Relaxed structures from a DFT study of one NH3 molecule in amorphous SiOCN with 11% H (modelled as Si40O40N18C10H14)

They can include metastable forms, forms that only their symmetry keeps from distorting, and reference structures, such as a clean host or a free molecule. Many lattices were held, and may come from another functional. Learned potentials proposed many of the starting structures, and made any amorphous part.

A cell of the film with one added NH3 (10 C, 17 H, 19 N, 40 O and 40 Si atoms), relaxed in r2SCAN+rVV10:
126
Lattice="11.6475 0.0188 0.1176 0.0186 11.5256 -0.0268 0.1177 -0.0266 11.4698" pbc="T T T"
H 6.224 3.107 0.386
O 0.134 4.109 0.362
Si 7.42 5.052 0.43
N 4.074 5.797 0.392
Si 5.223 7.099 0.61
O 11.596 6.921 0.748
O 7.431 9.308 0.748
C 9.3 5.122 0.751
Si 8.037 7.816 0.78
O 0.075 0.776 0.877
Si 8.102 10.794 0.95
Si 10.318 3.574 0.968
N 6.834 6.582 1.021
H 3.696 8.908 1.019
N 6.589 3.683 1.154
Si 11.222 10.787 1.243
C 4.413 8.384 1.66
Si 3.412 5.121 1.841
O 1.794 5.241 1.829
N 9.631 10.484 1.827
Si 0.719 6.477 2.04
H 5.136 9.143 1.968
O 7.198 0.079 2.064
O 4.007 3.641 2.149
N 9.048 7.664 2.143
O 0.682 10.214 2.138
Si 9.384 6 2.404
Si 5.585 3.342 2.541
H 11.31 2.216 2.751
C 10.566 3.022 2.789
N 1.694 7.743 2.797
Si 9.518 9.123 2.91
O 5.643 1.81 3.089
O 3.859 6.076 3.07
Si 3.452 7.664 3.052
H 9.637 2.566 3.166
O 8.301 5.165 3.293
C 10.972 5.995 3.28
Si 0.847 9.152 3.327
Si 6.387 0.386 3.439
O 5.374 10.641 3.653
O 5.932 4.352 3.775
N 10.887 8.784 3.894
O 8.277 9.327 3.946
Si 11.078 4.346 4.062
H 1.794 4.117 4.274
Si 7.042 5.388 4.29
O 6.707 6.992 4.293
O 1.629 9.92 4.501
Si 10.681 7.248 4.649
N 3.91 8.302 4.567
H 8.469 0.333 4.717
N 0.944 4.27 4.815
Si 7.722 8.141 4.932
Si 4.957 9.665 4.907
C 7.43 0.558 4.998
H 7.411 1.608 5.328
O 10.079 4.468 5.382
N 9.126 7.124 5.44
O 0.191 6.905 5.611
O 7.523 4.999 5.812
Si 1.104 5.589 5.935
O 2.641 6.081 5.859
C 6.577 9.229 5.936
H 0.872 2.11 6.008
Si 2.267 10.094 5.964
N 3.93 10.557 5.965
Si 3.377 7.51 6.054
Si 9.051 5.474 6.166
Si 7.048 11.043 6.489
O 1.375 11.22 6.713
H 11.192 1.45 6.827
O 4.768 7.177 6.783
N 0.432 1.898 6.906
N 2.357 8.619 6.906
O 5.75 0.215 7.319
Si 5.945 8.175 7.299
H 0.239 2.795 7.353
O 0.627 5.168 7.425
H 3.757 1.968 7.476
Si 4.505 10.738 7.592
O 8.174 11.11 7.651
H 2.494 3.141 7.843
N 9.519 5.265 7.806
Si 1.665 0.721 8.053
O 6.866 7.071 8.127
C 2.914 2.172 8.152
N 5.277 9.334 8.334
H 8.874 5.712 8.463
Si 2.292 9.165 8.55
Si 11.04 5.019 8.592
C 3.036 10.91 8.69
O 9.485 1.47 8.897
O 0.731 9.259 8.944
O 4.669 5.751 9.091
O 9.977 10.319 9.148
Si 8.845 11.477 9.075
N 11.512 3.521 9.38
Si 6.176 6.342 9.431
C 0.403 0.623 9.547
H 7.243 4.288 9.626
O 3.154 8.254 9.618
Si 10.722 2.024 9.807
O 11.056 6.084 9.824
Si 4.715 8.787 9.836
Si 11.462 10.408 9.757
Si 3.516 2.328 9.905
O 2.201 4.963 10.097
N 7.156 5.14 10.183
O 4.426 3.587 10.302
Si 3.83 5.098 10.321
O 4.451 1.09 10.395
Si 3.68 11.197 10.378
Si 1.118 3.803 10.5
N 5.728 7.622 10.489
H 6.91 11.215 10.595
C 7.922 0.062 10.757
H 7.811 1.137 10.949
N 2.067 2.425 10.892
O 4.709 10.057 10.859
O 9.225 7.537 11.014
Si 1.294 0.913 11.14
O 10.066 2.367 11.312
Si 10.422 6.418 11.277
O 11.412 9.969 11.314
O 2.461 11.327 11.444

A cell of the film with one added NH3 (10 C, 17 H, 19 N, 40 O and 40 Si atoms), relaxed in r2SCAN+rVV10:
126
Lattice="11.6475 0.0188 0.1176 0.0186 11.5256 -0.0268 0.1177 -0.0266 11.4698" pbc="T T T"
O 2.374 11.374 0.009
O 0.14 4.124 0.329
H 6.225 3.109 0.371
Si 7.432 5.049 0.42
N 4.09 5.789 0.387
Si 5.237 7.089 0.612
C 9.304 5.111 0.74
O 11.589 6.924 0.738
O 7.446 9.308 0.723
Si 8.05 7.812 0.76
O 0.085 0.783 0.886
Si 10.334 3.567 0.943
Si 8.104 10.796 0.945
N 6.848 6.577 1.014
H 3.699 8.896 1.01
N 6.594 3.681 1.14
Si 11.227 10.798 1.273
C 4.417 8.381 1.656
Si 3.403 5.131 1.843
O 1.795 5.278 1.788
N 9.63 10.491 1.829
Si 0.709 6.489 2.039
H 5.136 9.145 1.961
O 7.185 0.068 2.061
O 4.009 3.645 2.126
N 9.053 7.667 2.127
O 0.68 10.264 2.197
Si 9.38 5.997 2.394
Si 5.59 3.355 2.526
H 11.333 2.223 2.737
C 10.58 3.019 2.763
N 1.683 7.771 2.807
Si 9.51 9.121 2.906
O 5.641 1.821 3.083
H 9.655 2.55 3.135
O 3.854 6.091 3.067
Si 3.442 7.677 3.052
H 2.851 2.027 3.279
O 8.27 5.186 3.27
C 10.962 5.992 3.274
Si 6.391 0.398 3.44
Si 0.831 9.168 3.364
O 5.346 10.68 3.667
O 5.917 4.365 3.76
N 10.871 8.784 3.9
O 8.257 9.331 3.928
H 1.745 1.034 3.963
Si 11.073 4.335 4.059
N 2.407 1.784 4.165
Si 7.023 5.406 4.279
O 6.68 7.01 4.28
Si 10.667 7.237 4.64
N 3.883 8.344 4.564
O 1.572 9.962 4.562
H 8.48 0.353 4.715
H 3.139 1.353 4.732
H 1.573 3.497 4.718
N 0.92 4.296 4.792
Si 7.708 8.146 4.919
Si 4.937 9.694 4.913
C 7.439 0.567 4.998
H 7.417 1.616 5.331
O 9.988 4.45 5.314
N 9.106 7.128 5.428
O 0.184 6.885 5.587
O 7.481 5.026 5.81
Si 1.117 5.574 5.906
O 2.64 6.122 5.853
C 6.564 9.244 5.928
Si 3.353 7.549 6.048
Si 2.231 10.169 6.009
N 3.913 10.594 5.989
Si 9.028 5.465 6.145
Si 7.068 11.044 6.487
O 4.74 7.223 6.789
O 1.377 11.372 6.753
N 2.34 8.67 6.921
O 5.768 0.222 7.325
Si 5.948 8.181 7.293
H 3.62 2.023 7.405
O 0.684 5.22 7.432
Si 4.542 10.733 7.603
O 8.183 11.072 7.662
N 9.543 5.259 7.772
H 2.25 3.047 7.879
C 2.822 2.15 8.149
O 6.866 7.072 8.11
Si 1.798 0.574 8.218
N 5.303 9.341 8.348
H 8.939 5.748 8.438
Si 11.076 4.991 8.543
Si 2.308 9.122 8.582
C 3.087 10.856 8.743
O 9.519 1.439 8.878
O 0.753 9.241 8.983
O 4.68 5.769 9.086
Si 8.865 11.464 9.076
O 9.987 10.296 9.19
N 11.562 3.494 9.322
Si 6.193 6.342 9.424
C 0.434 0.591 9.553
H 7.311 4.308 9.597
O 3.191 8.234 9.64
Si 10.763 2.021 9.75
O 11.055 6.035 9.808
Si 11.471 10.382 9.793
Si 3.503 2.34 9.888
Si 4.751 8.786 9.851
O 2.215 4.964 10.083
N 7.172 5.141 10.171
O 4.43 3.59 10.252
Si 3.84 5.107 10.311
O 4.456 1.102 10.364
Si 3.717 11.199 10.428
Si 1.121 3.811 10.471
N 5.758 7.619 10.493
H 6.917 11.254 10.596
C 7.938 0.077 10.757
H 7.855 1.156 10.946
N 2.072 2.43 10.893
O 4.748 10.057 10.881
O 9.236 7.524 10.994
Si 1.308 0.921 11.162
O 10.112 2.364 11.267
Si 10.429 6.397 11.258
O 11.455 9.964 11.354

A cell of the film with one added NH3 (10 C, 17 H, 19 N, 40 O and 40 Si atoms), relaxed in r2SCAN+rVV10:
126
Lattice="11.6475 0.0188 0.1176 0.0186 11.5256 -0.0268 0.1177 -0.0266 11.4698" pbc="T T T"
O 2.329 11.363 0
H 5.863 3.364 0.3
O 11.655 4.195 0.372
Si 7.389 5.044 0.434
N 4.04 5.796 0.393
Si 5.201 7.088 0.619
O 7.418 9.257 0.71
C 9.262 5.048 0.801
O 11.544 6.919 0.758
Si 8.027 7.764 0.783
O 0.034 0.743 0.88
Si 8.065 10.74 0.909
Si 10.267 3.429 1.041
N 6.8 6.563 1.04
H 3.643 8.87 1.006
N 6.427 3.709 1.089
Si 11.195 10.756 1.248
H 7.894 2.414 1.409
C 4.375 8.378 1.655
Si 3.352 5.137 1.841
O 1.743 5.264 1.803
N 9.59 10.47 1.819
N 8.785 2.43 1.919
H 5.081 9.158 1.948
O 7.131 0.015 2.019
Si 0.672 6.494 2.048
H 9.095 1.479 2.118
O 3.919 3.642 2.163
N 9.019 7.629 2.161
O 0.648 10.217 2.165
H 0.587 2.987 2.4
Si 9.37 5.957 2.427
Si 5.496 3.346 2.528
H 8.594 2.885 2.817
C 11.162 3.075 2.755
N 1.657 7.763 2.822
Si 9.479 9.099 2.91
O 5.628 1.805 3.046
O 3.812 6.084 3.074
Si 3.413 7.675 3.059
H 10.901 2.089 3.159
O 8.26 5.123 3.304
C 10.957 6.001 3.311
Si 6.352 0.37 3.408
Si 0.809 9.168 3.368
O 5.321 10.656 3.649
O 5.891 4.326 3.771
N 10.843 8.796 3.911
O 8.225 9.308 3.93
Si 11.189 4.362 4.103
Si 7.002 5.364 4.297
O 6.663 6.966 4.304
H 1.853 4.035 4.52
N 3.881 8.341 4.563
O 1.566 9.967 4.551
H 8.461 0.33 4.679
Si 10.654 7.253 4.662
N 0.98 4.354 4.928
Si 7.689 8.117 4.924
Si 4.929 9.688 4.913
C 7.419 0.551 4.956
H 7.398 1.601 5.289
O 10.051 4.425 5.321
N 9.089 7.1 5.428
O 0.17 6.958 5.628
O 7.498 4.961 5.808
O 2.648 6.159 5.889
C 6.555 9.234 5.925
Si 1.116 5.675 6
Si 2.23 10.194 5.994
N 3.919 10.591 5.99
Si 9.042 5.427 6.131
Si 3.361 7.585 6.061
Si 7.061 11.036 6.461
O 1.385 11.394 6.743
O 4.737 7.244 6.81
N 2.334 8.695 6.914
O 5.776 0.223 7.312
Si 5.952 8.193 7.311
H 3.625 2.039 7.449
O 0.672 5.331 7.506
Si 4.545 10.74 7.604
O 8.191 11.06 7.617
N 9.526 5.237 7.763
H 2.232 3.05 7.896
O 6.852 7.066 8.124
Si 1.798 0.576 8.219
C 2.809 2.159 8.176
H 8.923 5.752 8.409
N 5.318 9.358 8.365
Si 11.048 4.985 8.558
Si 2.308 9.133 8.574
C 3.09 10.863 8.741
O 9.515 1.419 8.838
O 0.754 9.23 8.976
Si 8.868 11.446 9.035
O 4.654 5.754 9.095
O 9.984 10.274 9.142
N 11.563 3.473 9.257
Si 6.166 6.336 9.432
C 0.427 0.571 9.532
H 7.322 4.318 9.604
O 3.189 8.238 9.627
Si 10.772 2.002 9.7
O 10.99 6.001 9.831
Si 11.458 10.367 9.768
Si 3.452 2.346 9.928
Si 4.743 8.795 9.858
O 2.175 4.957 10.084
N 7.147 5.141 10.184
O 4.386 3.593 10.302
Si 3.792 5.111 10.316
O 4.414 1.114 10.404
Si 3.69 11.201 10.439
Si 1.053 3.815 10.47
N 5.731 7.612 10.501
H 6.909 11.191 10.536
C 7.923 0.03 10.717
H 7.808 1.108 10.896
N 2.009 2.434 10.916
O 4.726 10.062 10.894
O 9.203 7.452 11.028
Si 1.26 0.913 11.162
O 10.172 2.307 11.213
Si 10.395 6.311 11.302
O 11.4 9.934 11.325

A cell of the film with one added NH3 (10 C, 17 H, 19 N, 40 O and 40 Si atoms), relaxed in r2SCAN+rVV10:
126
Lattice="11.6475 0.0188 0.1176 0.0186 11.5256 -0.0268 0.1177 -0.0266 11.4698" pbc="T T T"
H 6.308 3.077 0.331
O 0.203 4.111 0.287
N 4.145 5.785 0.343
Si 7.484 5.032 0.359
Si 5.304 7.077 0.57
C 9.364 5.097 0.693
O 11.655 6.91 0.683
Si 8.107 7.796 0.72
O 7.507 9.294 0.685
O 0.148 0.767 0.841
Si 10.395 3.555 0.894
Si 8.167 10.782 0.902
N 6.91 6.56 0.985
H 3.755 8.874 0.96
N 6.653 3.665 1.099
Si 11.291 10.784 1.229
C 4.478 8.369 1.608
Si 3.47 5.121 1.794
O 1.855 5.258 1.766
N 9.692 10.478 1.785
H 5.19 9.141 1.91
O 7.25 0.056 2.016
Si 0.774 6.484 1.986
O 4.065 3.639 2.099
N 9.116 7.652 2.084
O 0.745 10.243 2.145
Si 9.447 5.983 2.343
Si 5.646 3.336 2.481
H 11.385 2.201 2.701
C 10.646 3.011 2.718
N 1.747 7.759 2.759
Si 9.572 9.108 2.86
O 5.708 1.805 3.04
O 3.913 6.079 3.025
Si 3.505 7.667 3.004
H 9.714 2.564 3.099
O 8.357 5.161 3.236
C 11.031 5.988 3.221
Si 0.897 9.159 3.319
Si 6.45 0.382 3.394
O 5.417 10.655 3.619
O 5.989 4.344 3.72
N 10.934 8.775 3.853
O 8.322 9.311 3.888
Si 11.152 4.333 4
Si 7.1 5.382 4.227
O 6.753 6.982 4.245
H 1.863 3.999 4.304
N 3.95 8.327 4.517
O 1.639 9.938 4.52
Si 10.731 7.231 4.593
H 8.54 0.332 4.672
N 1 4.279 4.764
Si 7.774 8.127 4.879
Si 5.002 9.677 4.867
C 7.499 0.544 4.956
H 7.476 1.593 5.292
O 10.125 4.464 5.295
N 9.175 7.11 5.388
O 0.242 6.9 5.554
O 7.576 4.986 5.753
O 2.692 6.111 5.8
Si 1.164 5.587 5.877
C 6.629 9.22 5.888
N 3.983 10.57 5.948
Si 3.416 7.539 6.001
Si 2.299 10.161 5.962
Si 9.113 5.454 6.107
Si 7.134 11.016 6.443
O 4.801 7.197 6.738
O 1.446 11.358 6.713
N 2.406 8.656 6.878
O 5.836 0.196 7.291
H 6.754 3.549 7.324
Si 6.009 8.153 7.251
H 3.678 2.003 7.355
O 0.714 5.208 7.382
Si 4.603 10.705 7.56
O 8.251 11.061 7.617
N 9.588 5.194 7.735
H 2.312 3.029 7.837
H 8.019 2.712 7.935
C 2.888 2.135 8.109
N 7.067 3.017 8.138
O 6.925 7.046 8.066
Si 1.867 0.556 8.178
H 6.492 2.176 8.184
N 5.365 9.315 8.303
H 8.917 5.549 8.423
Si 11.122 4.966 8.509
Si 2.378 9.104 8.54
C 3.155 10.838 8.701
O 9.603 1.407 8.828
O 0.823 9.22 8.943
O 4.739 5.763 9.043
Si 8.939 11.434 9.033
O 10.059 10.268 9.14
N 11.627 3.475 9.282
Si 6.262 6.319 9.391
C 0.505 0.57 9.515
H 7.197 4.237 9.54
O 3.257 8.22 9.604
Si 10.837 1.998 9.712
Si 3.568 2.329 9.848
O 11.108 6.018 9.763
Si 4.819 8.769 9.812
Si 11.541 10.361 9.751
O 2.274 4.955 10.038
N 7.217 5.11 10.128
O 4.484 3.583 10.22
O 4.526 1.092 10.312
Si 3.901 5.099 10.266
Si 1.186 3.796 10.429
Si 3.789 11.186 10.383
N 5.828 7.607 10.453
H 6.987 11.231 10.544
C 8.007 0.058 10.709
N 2.135 2.415 10.849
O 4.822 10.047 10.835
H 7.92 1.138 10.888
O 9.292 7.512 10.953
Si 1.377 0.905 11.124
O 10.177 2.346 11.223
Si 10.485 6.384 11.212
O 11.515 9.946 11.311
O 2.565 11.335 11.436

A cell of the film with one added NH3 (10 C, 17 H, 19 N, 40 O and 40 Si atoms), relaxed in r2SCAN+rVV10:
126
Lattice="11.6475 0.0188 0.1176 0.0186 11.5256 -0.0268 0.1177 -0.0266 11.4698" pbc="T T T"
O 2.316 11.398 0.021
O 0.083 4.156 0.339
H 6.173 3.123 0.393
Si 7.37 5.07 0.44
N 4.024 5.815 0.398
Si 5.178 7.112 0.627
O 11.534 6.952 0.749
O 7.381 9.329 0.743
C 9.245 5.138 0.756
Si 7.988 7.836 0.78
O 0.022 0.807 0.896
Si 10.279 3.594 0.957
N 6.787 6.599 1.035
H 3.628 8.907 1.017
Si 8.042 10.818 0.961
N 6.527 3.707 1.16
Si 11.166 10.824 1.287
C 4.353 8.404 1.665
O 1.733 5.296 1.828
N 9.568 10.513 1.839
Si 3.347 5.157 1.853
H 5.065 9.178 1.963
O 7.124 0.091 2.074
Si 0.651 6.522 2.052
N 8.994 7.69 2.145
O 3.942 3.676 2.158
O 0.622 10.28 2.2
Si 9.327 6.022 2.409
Si 5.522 3.373 2.547
H 11.272 2.251 2.772
C 10.525 3.054 2.771
N 1.624 7.798 2.822
Si 9.449 9.149 2.92
O 5.582 1.84 3.091
O 3.793 6.117 3.081
Si 3.383 7.704 3.064
H 9.612 2.586 3.17
O 8.232 5.2 3.296
C 10.91 6.024 3.288
Si 0.773 9.2 3.377
Si 6.328 0.419 3.454
O 5.294 10.69 3.675
O 5.866 4.383 3.78
N 10.811 8.815 3.913
O 8.197 9.352 3.943
Si 11.019 4.361 4.065
Si 6.978 5.418 4.296
O 6.631 7.021 4.304
H 1.733 4.045 4.359
N 3.83 8.364 4.577
O 1.517 9.978 4.579
H 8.42 0.448 4.746
Si 10.609 7.272 4.656
N 0.873 4.308 4.833
Si 7.652 8.169 4.936
Si 4.886 9.714 4.926
C 7.363 0.599 5.016
H 7.292 1.645 5.356
O 10.008 4.519 5.371
N 9.052 7.158 5.45
O 0.124 6.944 5.614
N 10.682 1.589 5.807
O 7.454 5.028 5.819
H 11.46 2.242 5.92
Si 1.042 5.627 5.936
O 2.573 6.144 5.854
C 6.509 9.262 5.946
Si 2.188 10.186 6.018
N 3.867 10.605 6.008
H 11.027 0.684 6.123
Si 3.3 7.571 6.059
Si 8.986 5.503 6.17
H 9.961 1.882 6.465
Si 7.012 11.067 6.498
O 4.685 7.232 6.798
O 1.331 11.377 6.777
N 2.288 8.685 6.938
Si 5.89 8.196 7.306
O 5.719 0.236 7.355
H 3.558 2.042 7.412
O 0.599 5.248 7.443
Si 4.489 10.749 7.62
O 8.14 11.104 7.663
N 9.47 5.275 7.803
H 2.187 3.064 7.894
O 6.809 7.086 8.124
Si 1.746 0.591 8.238
C 2.764 2.169 8.162
N 5.245 9.352 8.364
H 8.849 5.737 8.472
Si 11.003 5.016 8.57
Si 2.254 9.142 8.597
C 3.035 10.875 8.76
O 9.453 1.465 8.901
O 0.698 9.264 8.996
O 4.621 5.792 9.098
Si 8.804 11.483 9.09
O 9.932 10.32 9.196
N 11.5 3.518 9.336
Si 6.135 6.362 9.44
C 0.376 0.613 9.567
H 7.226 4.317 9.624
O 3.133 8.255 9.661
Si 10.705 2.043 9.767
O 10.995 6.064 9.827
Si 11.414 10.404 9.807
Si 3.445 2.361 9.901
Si 4.694 8.806 9.868
O 2.155 4.989 10.091
N 7.109 5.159 10.19
O 4.37 3.614 10.264
Si 3.78 5.129 10.321
O 4.398 1.126 10.379
Si 3.663 11.221 10.444
Si 1.062 3.834 10.482
N 5.702 7.639 10.509
H 6.856 11.263 10.606
C 7.875 0.091 10.768
N 2.012 2.454 10.902
O 4.694 10.08 10.896
H 7.786 1.17 10.954
O 9.173 7.551 11.012
Si 1.25 0.945 11.179
O 10.055 2.392 11.281
Si 10.368 6.425 11.277
O 11.392 9.988 11.367

A cell of the film with one added NH3 (10 C, 17 H, 19 N, 40 O and 40 Si atoms), relaxed in r2SCAN+rVV10:
126
Lattice="11.8071 -0.0246 -0.1788 -0.0242 11.4162 0.0065 -0.1796 0.0069 11.4107" pbc="T T T"
O 10.577 7.387 -0.148
Si 10.045 10.132 -0.079
Si 5.212 6.208 -0.032
O 5.889 7.727 -0.025
C 0.741 0.799 0.068
C 2.254 3.487 0.066
Si 9.024 7.557 0.316
Si 7.709 4.77 0.352
C 3.328 6.582 0.367
Si 10.782 3.935 0.476
H 3.813 10.602 0.537
C 4.272 9.622 0.647
N 1.538 9.347 0.66
O 4.039 1.303 0.782
Si 1.282 2.338 1.118
N 6.106 5.096 1.059
Si 2.957 8.421 1.142
Si 2.648 5.115 1.342
H 5.126 9.709 1.33
C 9.189 4.323 1.386
N 10.847 10.018 1.438
Si 0.688 10.669 1.393
O 11.758 3.087 1.517
H 9.046 3.375 1.923
N 9.198 7.681 2.003
H 9.3 5.113 2.141
Si 3.869 1.663 2.348
O 2.312 2.216 2.413
Si 5.408 4.254 2.428
O 3.872 4.779 2.399
H 0.329 5.421 2.385
H 6.028 7.933 2.508
Si 10.459 8.732 2.53
O 5.141 2.631 2.593
H 8.355 7.718 2.589
C 1.37 5.543 2.677
O 2.726 8.093 2.717
O 0.037 7.966 2.947
O 1.279 11.095 2.857
Si 1.447 7.276 3.325
O 3.807 0.438 3.404
N 6.424 7.904 3.45
H 1.565 4.809 3.469
H 8.415 1.771 3.625
N 6.416 4.444 3.773
H 6.465 8.875 3.764
H 6.809 5.377 3.901
H 9.311 3.229 4.043
H 5.714 7.465 4.04
O 9.882 9.259 3.959
Si 2.35 0.051 4.092
C 8.629 2.47 4.449
H 1.67 2.309 4.594
O 10.368 0.261 4.903
O 1.598 7.553 4.929
O 2.568 10.08 4.918
Si 7.079 3.373 4.974
C 1.695 1.402 5.213
Si 10.435 10.088 5.223
H 8.378 7.397 5.319
H 0.638 1.145 5.354
Si 9.563 1.462 5.684
O 6.036 2.334 5.691
Si 1.603 9.014 5.653
O 0.132 9.665 5.702
O 7.546 4.436 6.075
H 0.746 6.335 6.177
N 8.112 7.118 6.259
O 9.511 9.776 6.512
O 10.697 2.244 6.567
O 9.975 5.038 6.637
O 8.498 0.733 6.687
Si 8.437 5.524 6.816
Si 2.343 1.942 6.894
N 0.769 5.677 6.948
O 3.907 1.571 7.019
N 6.825 9.787 6.951
O 2.397 3.566 7.079
O 2.068 8.719 7.149
Si 5.457 1.975 7.169
O 5.561 7.419 7.151
Si 7.049 8.081 7.188
Si 8.329 10.633 7.231
O 3.583 5.909 7.265
Si 2.224 5.089 7.593
Si 11.223 5.164 7.661
O 4.06 10.304 7.78
O 6.069 0.661 7.899
Si 11.519 2.136 7.971
N 1.225 1.329 8.121
O 5.818 3.221 8.139
Si 5.64 10.521 8.062
Si 4.596 6.721 8.263
O 8.005 5.392 8.366
Si 2.872 9.359 8.386
N -0.021 3.759 8.737
O 10.688 6.242 8.779
N 7.584 7.921 8.831
O 8.474 10.522 8.846
O 10.672 1.172 8.971
N 2.105 5.313 9.318
C 3.688 8.001 9.309
N 1.766 10.223 9.418
Si 7.319 6.374 9.461
Si 1.636 0.515 9.647
Si 5.84 3.915 9.593
C 5.526 5.736 9.576
Si 7.625 9.4 9.691
N 5.959 9.917 9.669
O 3.088 1.231 9.85
Si 1.001 4.264 10.133
Si 2.433 6.836 10.087
N 0.88 7.586 10.108
Si 11.31 6.572 10.241
O 11.047 9.807 10.208
O 4.724 3.173 10.492
O 7.215 3.752 10.505
Si 0.765 9.247 10.459
Si 10.64 1.256 10.593
Si 4.863 8.904 10.55
O 10.168 2.779 10.847
Si 3.469 2.334 10.97
N 7.997 6.27 11.03
O 9.479 0.28 11.142
N 8.47 9.157 11.143
N -0.173 5.085 11.176

A cell of the film with one added NH3 (10 C, 17 H, 19 N, 40 O and 40 Si atoms), relaxed in r2SCAN+rVV10:
126
Lattice="11.8071 -0.0246 -0.1788 -0.0242 11.4162 0.0065 -0.1796 0.0069 11.4107" pbc="T T T"
O 10.603 7.455 -0.148
Si 10.072 10.201 -0.083
Si 5.238 6.277 -0.037
O 5.915 7.794 -0.033
C 0.767 0.868 0.064
C 2.28 3.556 0.062
Si 7.735 4.839 0.348
Si 9.049 7.626 0.313
C 3.354 6.651 0.361
Si 10.808 4.004 0.473
H 3.848 10.669 0.545
C 4.302 9.686 0.648
N 1.565 9.416 0.656
O 4.064 1.372 0.779
Si 1.308 2.407 1.114
N 6.132 5.167 1.055
Si 2.982 8.489 1.137
Si 2.674 5.185 1.338
H 5.158 9.761 1.329
C 9.214 4.392 1.383
N 10.873 10.086 1.435
Si 0.714 10.737 1.389
O -0.023 3.18 1.692
H 9.072 3.444 1.92
N 9.22 7.752 2
H 9.326 5.182 2.138
Si 3.895 1.735 2.345
O 2.338 2.287 2.409
Si 5.434 4.325 2.424
O 3.898 4.851 2.395
H 0.354 5.49 2.379
Si 10.483 8.799 2.526
O 5.168 2.703 2.587
H 8.374 7.787 2.585
H 5.945 7.882 2.607
C 1.395 5.612 2.672
O 2.75 8.16 2.712
O 0.06 8.032 2.942
O 1.307 11.163 2.853
Si 1.471 7.344 3.32
O 3.833 0.511 3.401
H 1.589 4.876 3.464
N 6.458 7.942 3.488
H 8.429 1.827 3.628
H 6.509 8.938 3.711
N 6.442 4.515 3.77
H 6.84 5.446 3.896
H 9.331 3.287 4.028
O 9.909 9.323 3.959
Si 2.377 0.12 4.088
H 5.839 7.545 4.199
C 8.649 2.533 4.444
H 1.689 2.375 4.591
O 10.392 0.33 4.897
O 1.622 7.622 4.925
O 2.597 10.148 4.912
Si 7.104 3.442 4.969
C 1.719 1.468 5.21
Si 10.462 10.157 5.219
H 8.461 7.495 5.341
H 0.663 1.206 5.354
Si 1.63 9.083 5.647
Si 9.588 1.53 5.68
O 6.059 2.404 5.686
O 0.16 9.739 5.697
O 7.575 4.505 6.069
H 0.77 6.405 6.173
N 8.139 7.189 6.254
O 9.538 9.845 6.509
O 10.721 2.313 6.563
O 10.002 5.11 6.633
O 8.523 0.801 6.684
Si 8.463 5.594 6.81
Si 2.367 2.012 6.89
N 0.794 5.751 6.947
N 6.852 9.855 6.949
O 3.931 1.643 7.018
O 2.418 3.636 7.07
O 5.592 7.48 7.145
O 2.093 8.789 7.144
Si 5.482 2.045 7.165
Si 7.077 8.151 7.186
Si 8.356 10.701 7.228
O 3.609 5.977 7.26
Si 2.249 5.159 7.588
Si 11.249 5.235 7.66
O 4.086 10.373 7.773
O 6.095 0.73 7.892
Si 11.543 2.206 7.967
N 1.25 1.399 8.118
O 5.846 3.289 8.135
Si 5.666 10.59 8.058
Si 4.623 6.789 8.258
O 8.026 5.462 8.36
Si 2.898 9.428 8.38
N 0.004 3.829 8.733
O 10.712 6.312 8.778
N 7.607 7.991 8.83
O 8.5 10.592 8.843
O 10.697 1.242 8.967
N 2.131 5.381 9.314
C 3.714 8.07 9.303
N 1.793 10.292 9.414
Si 7.344 6.443 9.458
Si 1.662 0.584 9.644
Si 5.866 3.983 9.589
C 5.551 5.803 9.572
Si 7.65 9.47 9.688
N 5.984 9.988 9.666
O 3.115 1.298 9.848
Si 1.027 4.333 10.129
Si 2.459 6.905 10.082
N 0.905 7.654 10.104
Si 11.335 6.641 10.239
O 11.074 9.876 10.204
O 4.751 3.239 10.487
O 7.241 3.82 10.502
Si 4.889 8.972 10.546
Si 0.792 9.315 10.454
Si 10.665 1.325 10.589
O 10.193 2.848 10.843
Si 3.495 2.402 10.967
N 8.023 6.338 11.025
O 9.505 0.349 11.139
N 8.497 9.226 11.139
N -0.147 5.154 11.173
